Relaxed crystal structures

Rh2MnGe (I4/mmm), relaxed in PBE:
{"group": "I4/mmm", "cell": {"a": 4.051, "c": 6.79}, "sites": [["Mn", "2a", 0, 0, 0], ["Ge", "2b", 0, 0, 0.5], ["Rh", "4d", 0, 0.5, 0.25]]}

Fe2CoNi (I4/mmm), relaxed in PBE:
{"group": "I4/mmm", "cell": {"a": 3.651, "c": 6.818}, "sites": [["Ni", "2a", 0, 0, 0], ["Co", "2b", 0, 0, 0.5], ["Fe", "4d", 0, 0.5, 0.25]]}
